Relaxed structures: monolayer PdSe2 on Ca2N

The learned potential PET-MAD placed the sheet on the contact. DFT then relaxed the sheet and the contact's outer planes.

The sheet on a slab of the contact (Ca60N30Pd10Se20), relaxed in r2SCAN+rVV10:
120
Lattice="-11.2831 5.8466 0 -5.6416 -11.6931 0 0 0 28.1169" pbc="T T F"
Ca -8.274 -9.354 7.016
Ca -4.889 -8.185 7.016
Ca -10.907 -7.016 7.016
Ca -7.522 -5.847 7.016
Ca -13.54 -4.677 7.016
Ca -4.137 -4.677 7.016
Ca -10.155 -3.508 7.016
Ca -6.77 -2.339 7.016
Ca -12.787 -1.169 7.016
Ca -3.385 -1.169 7.016
Ca -9.403 0 7.016
Ca 0 0 7.016
Ca -6.018 1.169 7.016
Ca -12.035 2.339 7.016
Ca -8.65 3.508 7.016
N -10.28 -8.965 8.204
N -6.895 -7.795 8.204
N -12.913 -6.626 8.204
N -3.51 -6.626 8.204
N -9.528 -5.457 8.204
N -15.546 -4.287 8.204
N -6.143 -4.287 8.204
N -12.161 -3.118 8.204
N -2.758 -3.118 8.204
N -8.776 -1.949 8.204
N -5.391 -0.779 8.204
N -11.409 0.39 8.204
N -2.006 0.39 8.204
N -8.023 1.559 8.204
N -10.656 3.898 8.204
Ca -6.268 -9.744 9.522
Ca -8.901 -7.406 9.522
Ca -14.919 -6.236 9.522
Ca -5.516 -6.236 9.522
Ca -11.534 -5.067 9.522
Ca -8.149 -3.898 9.522
Ca -14.167 -2.728 9.522
Ca -4.764 -2.728 9.522
Ca -10.782 -1.559 9.522
Ca -1.379 -1.559 9.522
Ca -7.397 -0.39 9.522
Ca -13.414 0.779 9.522
Ca -4.012 0.779 9.522
Ca -10.029 1.949 9.522
Ca -6.644 3.118 9.522
Ca -11.438 0.456 13.248
Ca -3.62 -6.625 13.252
Ca -6.274 -4.261 13.276
Ca -12.25 -3.091 13.334
Ca -2.796 -3.031 13.258
Ca -8.82 -1.902 13.322
Ca -5.458 -0.66 13.365
Ca -8.058 1.642 13.397
Ca -10.758 4.001 13.439
Ca -12.992 -6.567 13.53
Ca -9.624 -5.452 13.533
Ca -15.709 -4.261 13.495
Ca -7.063 -7.797 13.552
Ca -2.115 0.457 13.615
Ca -10.366 -8.906 13.671
N -4.863 -2.684 14.346
N -10.85 -1.512 14.421
N -13.48 0.835 14.355
N -5.659 -6.215 14.512
N -14.278 -2.687 14.504
N -7.454 -0.325 14.516
N -10.1 2.018 14.505
N -8.219 -3.854 14.589
N -15.033 -6.15 14.738
N -11.631 -5.028 14.705
N -1.455 -1.523 14.693
N -6.716 3.18 14.797
N -6.405 -9.713 14.868
N -9.009 -7.347 14.912
N -4.122 0.823 14.852
Ca -4.185 -4.671 15.598
Ca -12.859 -1.045 15.729
Ca -10.28 -3.361 15.83
Ca -6.806 -2.304 15.803
Ca -9.465 0.038 15.809
Ca -12.1 2.305 15.833
Ca -4.936 -8.074 15.904
Ca -13.634 -4.506 15.905
Ca -3.539 -1.299 15.86
Ca -8.776 3.532 15.868
Ca -7.553 -5.711 15.959
Ca -11.056 -6.891 16.138
Ca -0.094 0.009 16.116
Ca -6.203 1.131 16.063
Ca -8.375 -9.315 16.163
Se -3.578 -6.463 17.801
Se -4.604 -3.26 17.921
Pd -2.366 -4.396 18.172
Se -12.001 -2.345 18.161
Se -7.354 -0.777 18.214
Se -11.341 0.226 18.167
Se -9.205 1.928 18.24
Se -8.782 -3.978 18.277
Pd -9.636 -1.713 18.271
Se -13.426 -6.817 18.374
Se -15.17 -3.657 18.507
Se -2.474 -0.679 18.471
Pd -10.106 4.185 18.664
Se -7.697 -7.037 18.84
Pd -12.836 -4.535 18.775
Se -3.937 1.907 19.005
Se -12.332 3.311 19.015
Pd -10.088 -7.479 19.321
Pd -7.117 1.369 19.385
Pd -7.255 -10.403 19.492
Se -10.596 -5.138 19.506
Pd -6.934 -4.776 19.597
Pd -4.585 -1.526 19.559
Pd -4.769 -7.42 19.695
Se -16.306 -5.414 19.753
Se -12.338 -8.065 20.128
Se -5.138 0.594 20.648
Se -6.754 -8.34 20.665
Se -6.012 -2.94 20.937
Se -5.137 -5.33 21.085
